Tetragonal Cu2MgI4 from first principles

This crystal was modelled from Cu2CoI4 (I-42m; itself a constructed crystal) by replacing Co by Mg.

The geometry is from PBEsol (our DFT code, 420 eV cutoff) under symmetry constraints. Values from the hybrid HSE06 (our DFT code), the machine-learned potential MACE-MPA-0 and r2SCAN (our DFT code) follow a separate relaxation.

Computing times, on virtual CPUs of a shared AMD EPYC server
Method | k-points | One run
PBEsol (our DFT code) | 6×6×3 | 1.8 min on 1 CPU
r2SCAN (our DFT code) | 6×6×3 | 48 s on 2 CPUs
TASK (VASP) | 6×6×3 | not given
HSE06 (our DFT code) | 6×6×3 | 54 s on 16 CPUs
HISS (our DFT code) | 6×6×3 | 66 s on 16 CPUs
HSE06 (VASP) | 3×3×2 | not given
MACE-MPA-0 | n/a | under 1 s on 1 CPU
One run is the wall time to compute the 14-atom cell from scratch, at fixed geometry with those k-points, plus any analysis of its bands, orbitals and charges, which differs between methods.

Spin-orbit coupling is left out of the properties listed below, though the crystal holds I. The formation energy's elemental references include the I2 molecule.

{"space_group": "I-42m (No. 121)", "abc_angstrom": [6.015, 6.015, 12.039], "angles": [90, 90, 90], "sites": [["Mg", "2a", 0, 0, 0], ["Cu", "4d", 0, 0.5, 0.25], ["I", "8i", 0.2661, 0.2661, 0.1284]]}

Mg has 4 I at 2.74 Å; Cu has 4 I at 2.59 Å.

Property | PBEsol | HSE06 | MACE-MPA-0 | r2SCAN
Band gap (eV) | 1.91 | 3.34 | n/a | 2.42
Formation energy (eV/atom) | −0.661 | −0.783 | −0.657 | −0.743
Volume per atom (Å³) | 31.12 | 33.77 | 34.25 | 32.70
Bulk modulus (GPa) | n/a | n/a | 16 | n/a
Harmonic-mean electron mass (m_e) | n/a | 0.250 | n/a | 0.246
Harmonic-mean hole mass (m_e) | n/a | 0.70 | n/a | 0.88

In PBEsol the valence edge is mainly Cu d and I p; the conduction edge is mainly Cu s and I s.

At 0 K, PBEsol finds no imaginary vibration at the zone centre.